Relaxed structures from a DFT study of the Σ59 (553)[1-10] symmetric tilt grain boundary in fluorite CoSi2

They can include metastable forms and reference structures, such as a clean host or a free molecule. Learned potentials proposed many of the starting structures, and made any amorphous part.

One form of the boundary (36 Co and 72 Si atoms), relaxed in r2SCAN:
108
Lattice="3.7587 0 0 1.8793 14.4354 0 0 0 24.9943" pbc="T T T"
Si 1.557 10.396 0.186
Co 3.419 0.338 0.487
Si 3.455 4.824 0.457
Co 1.574 3.605 0.99
Si 3.413 13.573 1.049
Si 1.589 7.963 1.195
Si 3.453 2.386 1.519
Co 3.475 6.746 1.756
Si 3.426 11.15 1.962
Si 1.594 5.533 2.258
Co 1.572 9.916 2.424
Si 5.27 14.289 2.724
Si 3.445 8.709 2.934
Si 1.606 3.134 3.187
Co 3.359 13.007 3.509
Si 5.247 11.805 3.61
Co 3.478 1.915 3.761
Si 3.496 6.336 3.988
Si 1.546 0.671 4.283
Co 1.67 5.079 4.597
Si 1.515 9.507 4.661
Si 3.573 3.892 4.824
Co 3.379 8.355 5.218
Si 1.477 7.12 5.608
Co 4.224 11.42 5.613
Si 2.295 12.673 5.832
Si 2.867 1.751 5.922
Co 4.071 13.934 6.449
Si 1.789 3.759 6.536
Si 4.115 9.508 6.994
Co 2.255 10.697 7.212
Si 0.374 0.463 7.312
Si 2.186 6.166 7.654
Co 4.046 7.416 7.793
Si 4.125 11.977 7.864
Si 3.998 2.999 8.344
Si 2.192 8.697 8.496
Co 2.137 4.229 8.716
Si 4.125 14.292 8.906
Si 4.039 5.5 9.246
Co 0.354 1.052 9.449
Si 2.224 11.13 9.524
Si 2.201 2.28 10.029
Co 4.097 12.35 10.084
Si 4.063 7.913 10.18
Co 2.183 9.136 10.689
Si 2.216 13.56 10.721
Si 2.176 4.726 10.996
Si 4.067 10.36 11.256
Co 4.052 5.987 11.441
Si 0.328 1.562 11.702
Si 2.175 7.212 11.987
Co 2.207 2.773 12.255
Si 4.091 12.845 12.359
Si 4.081 4.039 12.683
Si 2.183 9.611 12.954
Co 2.219 14.097 12.984
Si 2.225 0.863 13.546
Co 4.064 10.83 13.487
Si 4.048 6.473 13.692
Si 2.185 12.049 14.016
Co 2.163 7.69 14.253
Si 2.212 3.285 14.459
Si 4.044 8.902 14.755
Co 4.066 4.52 14.921
Si 0.368 0.146 15.222
Si 2.193 5.727 15.431
Si 4.032 11.301 15.684
Co 2.279 1.429 16.006
Si 0.391 2.63 16.107
Co 2.16 12.52 16.258
Si 2.142 8.099 16.485
Si 4.092 13.764 16.78
Co 3.968 9.356 17.095
Si 4.123 4.929 17.158
Si 2.065 10.543 17.321
Co 2.259 6.08 17.716
Co 1.414 3.015 18.11
Si 4.161 7.316 18.105
Si 3.343 1.762 18.329
Si 2.771 12.685 18.419
Co 1.567 0.502 18.946
Si 3.849 10.677 19.033
Si 1.523 4.928 19.492
Co 3.383 3.739 19.709
Si 5.264 13.972 19.809
Si 3.452 8.269 20.152
Co 1.592 7.019 20.29
Si 1.513 2.458 20.361
Si 1.64 11.436 20.841
Si 3.446 5.738 20.993
Co 3.5 10.206 21.213
Si 1.513 0.143 21.403
Si 1.599 8.935 21.743
Co 5.284 13.383 21.946
Si 3.414 3.305 22.021
Si 3.437 12.156 22.526
Co 1.541 2.085 22.581
Si 1.575 6.522 22.678
Si 3.422 0.876 23.218
Co 3.455 5.299 23.186
Si 3.462 9.71 23.493
Si 1.571 4.075 23.753
Co 1.586 8.448 23.938
Si 5.31 12.873 24.199
Si 3.463 7.223 24.484
Co 3.431 11.662 24.752
Si 1.547 1.59 24.857

One form of the boundary (70 Co and 140 Si atoms), relaxed in r2SCAN:
210
Lattice="7.5173 0 0 1.8793 14.4354 0 0 0 24.3931" pbc="T T T"
Si 1.941 1.533 0.192
Si 5.696 1.521 0.179
Co 3.841 11.598 0.239
Co 7.581 11.587 0.238
Si 5.716 10.336 0.729
Si 1.956 10.35 0.693
Co 0.06 0.296 0.794
Co 3.819 0.293 0.795
Si 3.828 4.735 0.834
Si 7.589 4.723 0.83
Co 1.949 3.521 1.386
Co 5.704 3.504 1.353
Si 3.821 13.546 1.445
Si 7.575 13.539 1.441
Si 5.736 7.933 1.633
Si 1.939 7.956 1.624
Si 3.822 2.302 1.896
Si 7.581 2.305 1.897
Co 7.597 6.691 2.036
Co 3.832 6.718 2.064
Si 5.719 5.47 2.5
Si 3.864 11.128 2.462
Si 7.588 11.1 2.474
Si 1.969 5.479 2.554
Co 1.983 9.883 2.998
Si 1.938 14.314 3.041
Si 5.694 14.319 3.041
Co 5.734 9.8 3.065
Si 3.825 8.62 3.282
Si 7.67 8.556 3.428
Si 1.918 3.096 3.592
Si 5.679 3.055 3.557
Co 3.839 13.063 3.836
Co 7.569 13.07 3.82
Si 1.946 11.841 4.06
Si 5.714 11.774 4.103
Co 3.783 1.896 4.177
Co 7.561 1.879 4.177
Si 7.593 6.11 4.157
Si 3.875 6.156 4.189
Si 1.916 0.728 4.652
Si 5.667 0.734 4.65
Co 5.695 5.045 4.804
Co 1.933 5.158 4.945
Si 3.791 3.841 5.214
Si 7.558 3.82 5.216
Si 5.539 9.304 5.236
Si 1.955 9.491 5.224
Co 8.294 7.625 5.618
Si 6.138 7.104 5.841
Si 3.011 7.404 5.894
Si 5.612 12.839 6.235
Si 1.852 12.851 6.262
Si 7.504 1.145 6.465
Si 3.75 1.176 6.462
Co 3.753 14.087 6.648
Co 7.488 14.091 6.646
Si 1.886 3.876 6.749
Si 5.639 3.908 6.748
Si 7.541 9.45 6.896
Si 3.709 9.528 6.972
Co 5.637 10.692 7.124
Co 1.845 10.778 7.244
Si 1.703 6.262 7.582
Si 3.747 12.012 7.81
Si 7.478 12.007 7.814
Co 1.829 1.901 7.871
Co 5.589 1.904 7.872
Si 5.474 6.242 7.895
Co 7.363 7.467 8.027
Co 3.626 7.484 8.082
Si 3.698 3.126 8.409
Si 7.461 3.123 8.409
Si 1.758 8.773 8.602
Si 5.546 8.788 8.59
Co 1.803 4.308 8.881
Co 5.561 4.278 8.908
Si 3.704 14.318 8.982
Si 7.47 14.317 8.982
Si 3.63 5.561 9.417
Si 7.446 5.557 9.39
Co 3.702 1.181 9.527
Co 7.466 1.185 9.541
Si 5.59 11.183 9.53
Si 1.823 11.201 9.561
Co 3.718 12.381 10.108
Co 7.452 12.382 10.121
Si 1.819 2.37 10.218
Si 5.578 2.356 10.226
Si 7.425 7.98 10.313
Si 3.671 7.989 10.353
Si 1.826 13.628 10.706
Si 5.584 13.64 10.712
Co 1.786 9.234 10.784
Co 5.558 9.235 10.786
Si 1.8 4.787 11.155
Si 5.552 4.781 11.161
Si 3.678 10.442 11.313
Si 7.437 10.446 11.33
Co 3.677 6.027 11.609
Co 7.439 6.025 11.59
Si 3.687 1.63 11.794
Si 7.451 1.638 11.804
Si 1.795 7.275 12.011
Si 5.56 7.275 12.029
Co 1.816 2.849 12.435
Co 5.555 2.837 12.436
Si 3.701 12.915 12.376
Si 7.455 12.902 12.389
Si 3.681 4.1 12.926
Si 7.441 4.085 12.889
Si 1.807 9.712 13.027
Si 5.569 9.701 13.03
Co 5.577 14.142 12.991
Co 9.336 14.139 12.991
Co 3.693 10.931 13.55
Si 1.821 0.896 13.638
Si 5.575 0.89 13.642
Co 7.448 10.915 13.583
Si 3.661 6.502 13.829
Si 7.458 6.479 13.821
Si 1.815 12.13 14.094
Si 5.575 12.133 14.092
Co 1.8 7.745 14.232
Co 5.565 7.718 14.26
Si 1.809 3.336 14.671
Si 5.532 3.308 14.659
Si 3.678 8.966 14.697
Si 7.428 8.956 14.75
Si 3.703 0.116 15.238
Si 7.459 0.122 15.237
Co 7.414 4.552 15.195
Co 3.663 4.636 15.261
Si 5.572 5.815 15.478
Si 1.727 5.879 15.624
Si 7.478 11.34 15.789
Si 3.717 11.38 15.753
Co 1.827 1.365 16.016
Co 5.557 1.372 16.032
Si 7.451 2.594 16.257
Si 3.683 2.662 16.299
Si 1.804 8.326 16.354
Si 5.522 8.28 16.385
Co 5.614 12.54 16.373
Co 1.836 12.556 16.374
Si 3.73 13.701 16.847
Si 7.481 13.707 16.849
Co 3.702 9.391 17
Co 7.464 9.277 17.141
Si 7.441 4.944 17.421
Si 3.858 5.131 17.432
Si 1.838 10.616 17.413
Si 5.606 10.594 17.411
Co 1.103 6.81 17.815
Si 3.259 7.331 18.037
Si 6.385 7.031 18.091
Si 3.784 1.596 18.432
Si 7.545 1.584 18.458
Si 1.893 13.29 18.662
Si 5.647 13.259 18.658
Co 1.908 0.345 18.843
Co 5.643 0.348 18.845
Si 3.757 10.528 18.945
Si 7.51 10.56 18.945
Si 1.855 4.985 19.093
Si 5.688 4.907 19.169
Co 3.76 3.744 19.321
Co 7.552 3.658 19.44
Si 7.694 8.173 19.779
Si 1.919 2.428 20.011
Si 5.65 2.424 20.006
Si 3.923 8.193 20.091
Co 3.808 12.531 20.068
Co 7.568 12.535 20.067
Co 2.033 6.968 20.224
Co 5.771 6.951 20.279
Si 1.936 11.313 20.606
Si 5.698 11.31 20.606
Si 3.851 5.647 20.787
Si 7.638 5.663 20.798
Co 7.593 10.127 21.077
Co 3.836 10.157 21.104
Si 1.927 0.118 21.178
Si 5.692 0.117 21.178
Si 1.95 8.878 21.587
Si 5.767 8.874 21.613
Si 3.807 3.252 21.726
Co 1.931 13.25 21.738
Co 5.694 13.254 21.724
Si 7.573 3.235 21.758
Co 1.944 2.054 22.317
Co 5.679 2.055 22.305
Si 3.819 12.079 22.423
Si 7.577 12.066 22.415
Si 5.726 6.447 22.549
Si 1.971 6.455 22.509
Si 3.813 0.796 22.909
Si 7.571 0.808 22.902
Co 3.839 5.201 22.982
Co 7.611 5.202 22.981
Si 7.597 9.648 23.352
Si 3.845 9.655 23.358
Si 1.959 3.989 23.527
Si 5.719 3.994 23.51
Co 1.957 8.411 23.787
Co 5.72 8.408 23.805
Si 1.946 12.798 24
Si 5.709 12.805 23.991
Si 3.837 7.161 24.226
Si 7.601 7.161 24.208

One form of the boundary (36 Co and 72 Si atoms), relaxed in r2SCAN:
108
Lattice="3.7587 0 0 1.8793 14.4354 0 0 0 25.1256" pbc="T T T"
Si 0.94 6.41 0.21
Co 4.698 10.831 0.334
Si 2.819 0.8 0.601
Si 2.819 9.607 0.833
Co 2.819 13.984 1.108
Si 0.94 3.947 1.343
Si 4.698 12.774 1.589
Si 2.819 7.174 1.805
Co 2.819 2.736 1.966
Si 0.94 1.49 2.343
Co 0.94 5.975 2.498
Si 4.698 10.359 2.515
Si 2.819 4.737 2.925
Co 2.819 9.114 3.132
Si 4.698 7.989 3.344
Si 2.819 13.468 3.324
Co 4.698 12.193 3.908
Si 2.819 11.054 4.239
Si 2.819 2.329 4.324
Co 2.819 6.86 4.279
Co 0.94 0.997 4.53
Si 4.698 14.229 4.91
Si 2.819 5.092 5.424
Si 2.819 8.877 5.488
Si 0.94 6.937 5.728
Si 4.698 11.041 5.871
Si 0.94 2.225 6.334
Co 2.819 3.445 6.69
Co 4.698 8.931 6.907
Si 4.698 13.38 7.103
Si 0.94 4.667 7.195
Co 0.94 0.17 7.316
Si 2.819 10.253 7.756
Si 2.819 1.443 7.934
Co 4.698 11.379 8.059
Si 0.94 7.075 8.364
Si 2.819 12.683 8.674
Co 2.819 8.32 8.77
Si 2.819 3.849 8.979
Co 0.94 5.097 9.4
Si 4.698 9.518 9.47
Si 0.94 0.664 9.641
Si 2.819 6.32 9.972
Co 2.819 1.884 10.133
Si 4.698 11.927 10.396
Si 0.94 3.122 10.66
Co 2.819 13.145 10.889
Si 2.819 8.779 11.058
Si 4.698 14.395 11.427
Si 0.94 5.565 11.679
Co 4.698 10.012 11.67
Co 2.819 6.802 12.191
Si 2.819 11.233 12.205
Si 2.819 2.365 12.381
Si 4.698 8.026 12.773
Co 0.94 3.605 12.896
Si 2.819 13.636 13.164
Si 2.819 4.829 13.396
Co 2.819 0.452 13.671
Si 4.698 10.488 13.906
Si 0.94 1.662 14.152
Si 2.819 7.261 14.367
Co 2.819 11.699 14.529
Si 4.698 12.945 14.906
Si 0.94 4.076 15.078
Co 4.698 8.461 15.061
Si 2.819 9.699 15.487
Co 2.819 5.321 15.695
Si 2.819 0.968 15.886
Si 0.94 6.447 15.906
Co 0.94 2.243 16.471
Si 2.819 3.381 16.801
Co 2.819 7.576 16.842
Si 2.819 12.107 16.887
Co 4.698 13.439 17.092
Si 0.94 0.207 17.473
Si 2.819 9.343 17.986
Si 2.819 5.558 18.051
Si 4.698 7.498 18.291
Si 0.94 3.395 18.434
Si 4.698 12.21 18.897
Co 2.819 10.99 19.253
Co 0.94 5.504 19.47
Si 0.94 1.055 19.666
Si 4.698 9.768 19.758
Co 4.698 14.265 19.879
Si 2.819 4.182 20.319
Si 2.819 12.992 20.497
Co 0.94 3.057 20.622
Si 4.698 7.36 20.927
Si 2.819 1.753 21.237
Co 2.819 6.116 21.333
Si 2.819 10.586 21.542
Si 0.94 4.918 22.033
Co 4.698 9.338 21.963
Si 4.698 13.771 22.204
Si 2.819 8.115 22.534
Co 2.819 12.552 22.696
Si 0.94 2.509 22.959
Si 4.698 11.314 23.223
Co 2.819 1.29 23.452
Si 2.819 5.657 23.621
Si 0.94 0.041 23.99
Co 0.94 4.423 24.233
Si 4.698 8.87 24.242
Si 2.819 3.202 24.768
Co 2.819 7.634 24.753
Si 2.819 12.07 24.944

One form of the boundary (70 Co and 140 Si atoms), relaxed in r2SCAN:
210
Lattice="7.5173 0 0 -1.8793 14.4354 0 0 0 24.5059" pbc="T T T"
Si 0.948 8.898 0.14
Si 4.687 8.898 0.138
Co 0.936 13.301 0.234
Co 4.699 13.298 0.234
Si 2.817 3.303 0.516
Si 6.575 3.304 0.514
Si -0.941 12.055 0.691
Si 2.817 12.053 0.685
Co 0.936 2.098 1.024
Co 4.698 2.095 1.028
Si 0.939 6.486 1.163
Si 4.696 6.485 1.161
Si 6.579 0.85 1.465
Si 2.814 0.853 1.466
Co 2.817 5.245 1.717
Co 6.576 5.237 1.736
Si -0.941 9.638 1.692
Si 2.817 9.603 1.756
Si 0.943 4.048 2.278
Si 4.691 4.051 2.277
Si 0.926 12.818 2.414
Si 4.708 12.819 2.414
Co 0.928 8.436 2.466
Co 4.707 8.435 2.46
Si 2.818 7.202 2.848
Si 6.576 7.119 2.942
Co -0.942 11.543 2.977
Co 2.817 11.568 2.957
Si 0.938 1.669 3.219
Si 4.696 1.676 3.22
Si 0.981 10.416 3.543
Si 4.653 10.415 3.539
Co 2.808 0.374 3.702
Co 6.585 0.378 3.703
Si 2.818 13.628 3.847
Si -0.942 13.581 3.883
Si 6.576 4.839 4.044
Si 2.818 4.871 4.008
Co -0.944 9.155 4.013
Co 0.948 3.606 4.614
Co 4.687 3.602 4.613
Si 2.816 2.375 4.852
Si 6.578 2.381 4.853
Co 2.818 6.971 5.111
Si -0.941 11.202 5.117
Si 2.82 11.453 5.102
Co 6.575 6.835 5.272
Si 0.86 8.274 5.419
Si 4.775 8.276 5.421
Si 0.982 5.636 5.614
Si 4.652 5.634 5.615
Si -0.938 14.092 6.122
Si 2.82 14.081 6.114
Co 2.822 0.825 6.422
Co 6.577 0.826 6.418
Si 0.938 2.172 6.67
Si 4.701 2.172 6.672
Si 0.964 10.923 6.668
Si 4.674 10.924 6.671
Co -0.939 12.07 7.123
Si 2.819 7.878 7.185
Co 2.819 12.098 7.176
Si -0.94 7.855 7.276
Co 0.945 8.989 7.704
Co 4.693 8.99 7.707
Si 0.933 13.321 7.661
Si 4.706 13.323 7.659
Si 0.943 4.535 7.792
Si 4.696 4.534 7.794
Co 2.82 5.802 8.074
Co 6.578 5.781 8.129
Si -0.939 10.15 8.352
Si 2.818 10.148 8.357
Si 2.82 1.368 8.585
Si 6.578 1.37 8.583
Si 0.949 7.01 8.88
Si 4.69 7.01 8.881
Co 0.942 2.643 8.953
Co 4.697 2.642 8.957
Si -0.939 12.619 9.373
Si 2.819 12.632 9.4
Si 2.819 3.875 9.49
Si 6.578 3.867 9.495
Co 0.935 13.863 9.841
Co 4.703 13.864 9.84
Si 0.943 9.427 10.001
Si 4.696 9.428 10.003
Si 0.94 0.689 10.247
Si 4.698 0.684 10.247
Si 2.82 6.26 10.482
Si 6.578 6.259 10.483
Co -0.938 10.635 10.537
Co 2.819 10.641 10.544
Si 0.937 11.877 11.038
Si 4.701 11.876 11.037
Co 0.943 7.433 11.134
Co 4.697 7.433 11.136
Si 0.943 3.099 11.231
Si 4.698 3.099 11.234
Co 6.579 4.351 11.746
Si -0.939 8.669 11.728
Si 2.82 8.669 11.723
Co 2.821 4.352 11.755
Si 0.941 14.314 12.061
Si 4.701 14.31 12.058
Si 0.951 5.537 12.391
Si 4.69 5.537 12.393
Co 0.939 1.137 12.487
Co 4.702 1.134 12.487
Si -0.937 11.131 12.767
Si 2.821 11.132 12.769
Si 2.821 2.382 12.938
Si 6.579 2.38 12.944
Co 0.94 12.341 13.281
Co 4.702 12.338 13.277
Si 4.699 7.95 13.416
Si 0.942 7.95 13.414
Si -0.941 13.585 13.718
Si 2.824 13.583 13.719
Si 6.579 4.797 13.945
Si 2.821 4.832 14.008
Co -0.938 9.199 13.989
Co 2.821 9.19 13.969
Si 0.947 10.385 14.53
Si 4.695 10.387 14.531
Si 0.93 1.616 14.667
Si 4.712 1.618 14.667
Co 0.931 6.001 14.713
Co 4.71 6 14.719
Si 2.82 7.233 15.101
Co 2.821 2.868 15.21
Co 6.58 2.893 15.23
Si -0.938 7.317 15.195
Si 0.942 12.759 15.473
Si 4.7 12.766 15.472
Si 0.985 4.021 15.792
Si 4.657 4.019 15.796
Co -0.947 14.057 15.956
Co 2.83 14.061 15.955
Si 2.82 0.807 16.1
Si 6.58 0.855 16.136
Co 6.582 5.28 16.266
Si -0.938 9.596 16.297
Si 2.82 9.565 16.261
Co 0.951 10.834 16.866
Co 4.69 10.829 16.867
Si -0.94 12.054 17.106
Si 2.822 12.061 17.105
Si 2.818 2.983 17.355
Si 6.579 3.233 17.369
Co 2.82 7.465 17.364
Co -0.938 7.601 17.525
Si 0.863 6.16 17.674
Si 4.778 6.161 17.672
Si 0.986 8.801 17.868
Si 4.656 8.8 17.867
Si 6.576 0.343 18.375
Si 2.818 0.355 18.367
Co -0.939 13.61 18.671
Co 2.816 13.61 18.675
Si 0.964 3.511 18.924
Si 4.674 3.512 18.921
Si 0.937 12.263 18.925
Si 4.699 12.263 18.923
Co 2.819 2.338 19.429
Co 6.577 2.365 19.376
Si 2.819 6.557 19.438
Si 6.578 6.581 19.529
Si 0.932 1.112 19.912
Si 4.705 1.114 19.913
Co 0.945 5.445 19.96
Co 4.693 5.446 19.957
Si 0.942 9.902 20.047
Si 4.695 9.9 20.045
Co 2.818 8.634 20.326
Co -0.94 8.654 20.382
Si 2.82 4.287 20.61
Si 6.577 4.286 20.605
Si -0.94 13.065 20.836
Si 2.818 13.067 20.838
Si 0.948 7.425 21.134
Si 4.689 7.425 21.133
Co 0.941 11.794 21.21
Co 4.696 11.792 21.206
Si 6.577 1.817 21.625
Si 2.819 1.803 21.653
Si -0.941 10.569 21.748
Si 2.819 10.56 21.743
Co 0.935 0.571 22.093
Co 4.703 0.573 22.094
Si 0.942 5.007 22.256
Si 4.695 5.008 22.254
Si 4.698 13.747 22.499
Si 0.94 13.751 22.5
Si -0.94 8.176 22.736
Si 2.818 8.176 22.735
Co 2.819 3.795 22.797
Co 6.576 3.801 22.79
Si 0.937 2.559 23.29
Si 4.701 2.558 23.291
Co 0.941 7.002 23.388
Co 4.695 7.002 23.387
Si 0.94 11.337 23.487
Si 4.695 11.336 23.484
Si 2.818 5.766 23.976
Si 6.577 5.767 23.981
Co -0.941 10.085 23.999
Co 2.817 10.084 24.008
Si 0.937 0.125 24.311
Si 4.697 0.121 24.314

One form of the boundary (36 Co and 72 Si atoms), relaxed in r2SCAN:
108
Lattice="3.7587 0 0 1.8793 14.4354 0 0 0 24.9436" pbc="T T T"
Si 3.413 12.756 0.068
Si 1.53 7.097 0.407
Si 3.429 1.501 0.655
Co 1.536 11.545 0.675
Si 3.414 10.302 1.189
Co 1.548 0.257 1.293
Si 1.545 4.724 1.353
Co 3.424 3.496 1.832
Si 5.299 13.483 1.871
Si 3.411 7.891 2.195
Si 1.542 2.265 2.341
Co 1.527 6.654 2.662
Si 1.536 11.056 2.907
Si 3.403 5.434 3.105
Co 3.426 9.834 3.474
Si 3.407 14.191 3.514
Si 1.551 8.605 3.915
Si 3.419 2.985 3.992
Co 5.306 12.942 4.265
Co 1.558 1.802 4.617
Si 3.431 11.756 4.602
Si 1.519 6.245 4.877
Si 3.403 0.546 4.992
Si 1.492 3.86 5.393
Co 3.382 4.922 5.43
Si 3.494 9.405 5.744
Co 1.566 8.138 6.143
Si 3.388 6.922 6.516
Si 0.528 1.656 6.763
Si 4.087 12.674 6.823
Co 2.375 2.796 7.051
Co 2.166 13.927 7.278
Si 4.151 4.022 7.559
Si 2.13 9.557 7.777
Co 4.009 10.725 8.002
Si 2.24 0.649 8.075
Si 2.147 11.991 8.558
Si 4.134 6.328 8.673
Co 2.226 7.52 8.778
Si 2.27 3.191 9.261
Si 4.079 8.804 9.37
Si 2.23 14.386 9.691
Co 4.148 4.404 9.755
Si 2.269 5.621 10.228
Co 2.231 1.15 10.275
Si 4.069 11.225 10.313
Co 2.191 12.436 10.841
Si 0.354 2.38 10.892
Si 2.218 8.025 11.109
Si 4.08 13.648 11.494
Co 4.095 9.261 11.563
Si 4.114 4.861 11.987
Si 2.212 10.485 12.069
Co 2.233 6.106 12.426
Si 2.225 1.68 12.54
Si 4.108 7.338 12.878
Co 4.102 2.891 13.146
Si 2.209 12.935 13.127
Si 2.224 4.133 13.661
Si 4.093 9.712 13.824
Co 4.09 14.179 13.765
Si 0.338 0.953 14.343
Co 2.214 10.94 14.303
Si 2.227 6.544 14.667
Si 4.096 12.17 14.813
Co 4.111 7.781 15.133
Si 4.102 3.38 15.379
Si 2.235 9.002 15.577
Co 2.212 4.602 15.946
Si 2.231 0.245 15.985
Si 4.087 5.83 16.387
Si 2.219 11.45 16.464
Co 0.332 1.493 16.736
Si 2.207 2.68 17.074
Co 4.08 12.633 17.089
Si 4.119 8.19 17.348
Si 2.235 13.89 17.464
Co 2.256 9.513 17.902
Si 4.146 10.575 17.865
Si 2.144 5.03 18.215
Co 4.072 6.297 18.615
Si 2.25 7.513 18.988
Si 5.11 12.78 19.235
Si 1.551 1.761 19.295
Co 3.263 11.639 19.522
Co 3.472 0.508 19.749
Si 1.487 10.413 20.031
Si 3.508 4.878 20.248
Co 1.629 3.711 20.474
Si 3.398 13.786 20.547
Si 3.491 2.445 21.029
Si 1.504 8.107 21.144
Co 3.412 6.915 21.25
Si 3.368 11.244 21.733
Si 1.559 5.631 21.842
Si 3.408 0.049 22.163
Co 1.49 10.032 22.227
Si 3.369 8.814 22.7
Co 3.406 13.285 22.747
Si 1.569 3.211 22.785
Co 3.447 1.999 23.312
Si 5.284 12.055 23.363
Si 3.42 6.41 23.581
Si 1.558 0.788 23.966
Co 1.543 5.174 24.035
Si 3.426 3.95 24.541
Si 1.524 9.574 24.458
Co 3.405 8.33 24.898

The cleaved cell (36 Co and 72 Si atoms), relaxed in r2SCAN:
108
Lattice="3.7587 0 0 1.8793 14.4354 0 0 0 38.1256" pbc="T T F"
Si 2.82 5.588 6.93
Si 4.699 11.184 6.878
Si 0.941 2.226 7.485
Si 2.82 7.88 7.598
Co 2.82 3.522 7.815
Si 4.699 13.411 8.116
Si 0.941 4.74 8.316
Co 4.699 9.065 8.284
Si 2.82 10.413 8.341
Co 0.941 0.216 8.556
Si 2.82 1.488 8.999
Co 4.699 11.412 9.302
Si 0.941 7.085 9.412
Si 2.82 12.695 9.807
Co 2.82 8.382 9.892
Si 2.82 3.908 10.079
Co 0.941 5.172 10.573
Si 4.699 9.562 10.613
Si 0.941 0.684 10.795
Si 2.82 6.402 11.102
Co 2.82 1.933 11.253
Si 4.699 11.97 11.531
Si 0.941 3.17 11.735
Co 2.82 13.181 12.072
Si 2.82 8.834 12.191
Si 4.699 14.427 12.52
Si 0.941 5.619 12.82
Co 4.699 10.045 12.834
Co 2.82 6.848 13.333
Si 2.82 11.259 13.349
Si 2.82 2.396 13.51
Si 4.699 8.061 13.914
Co 0.941 3.624 13.99
Si 2.82 13.651 14.33
Si 2.82 4.85 14.493
Co 2.82 0.469 14.783
Si 4.699 10.52 15.063
Si 0.941 1.683 15.249
Si 2.82 7.299 15.504
Co 2.82 11.724 15.692
Si 4.699 12.975 16.052
Si 0.941 4.103 16.173
Co 4.699 8.489 16.206
Si 2.82 9.722 16.64
Co 2.82 5.339 16.791
Si 2.82 0.982 17
Si 0.941 6.462 17.021
Co 0.941 2.261 17.535
Si 2.82 3.395 17.891
Co 2.82 7.577 17.973
Si 2.82 12.145 18.042
Co 4.699 13.472 18.246
Si 0.941 0.253 18.588
Si 2.82 9.332 19.137
Si 2.82 5.556 19.16
Si 4.699 7.494 19.418
Si 0.941 3.366 19.53
Si 4.699 12.206 20.031
Co 2.82 10.986 20.393
Co 0.941 5.491 20.578
Si 0.941 1.016 20.796
Si 4.699 9.774 20.904
Co 4.699 14.23 21.057
Si 2.82 4.186 21.42
Si 2.82 12.975 21.65
Co 0.941 3.049 21.716
Si 4.699 7.38 22.034
Si 2.82 1.749 22.331
Co 2.82 6.145 22.418
Si 2.82 10.579 22.69
Si 0.941 4.941 23.09
Co 4.699 9.337 23.108
Si 4.699 13.739 23.348
Si 2.82 8.117 23.671
Co 2.82 12.529 23.864
Si 0.941 2.511 24.045
Si 4.699 11.294 24.389
Co 2.82 1.287 24.537
Si 2.82 5.687 24.71
Si 0.941 0.055 25.075
Co 0.941 4.464 25.263
Si 4.699 8.86 25.394
Si 2.82 3.241 25.774
Co 2.82 7.643 25.9
Si 2.82 12.045 26.129
Si 0.941 6.415 26.465
Co 4.699 10.79 26.629
Si 2.82 0.8 26.803
Si 2.82 9.593 27.182
Co 2.82 14.021 27.328
Si 0.941 3.985 27.489
Si 4.699 12.779 27.808
Co 2.82 2.766 28.039
Si 2.82 7.144 28.077
Si 0.941 1.531 28.548
Co 0.941 5.935 28.743
Si 4.699 10.306 28.867
Si 2.82 4.691 29.162
Co 2.82 9.055 29.458
Si 2.82 13.549 29.59
Si 4.699 7.965 30.014
Co 4.699 12.279 30.034
Si 2.82 2.204 30.232
Co 2.82 6.615 30.332
Si 2.82 11.125 30.415
Co 0.941 1.079 30.784
Si 0.941 5.848 31.248
Si 4.699 14.203 31.16
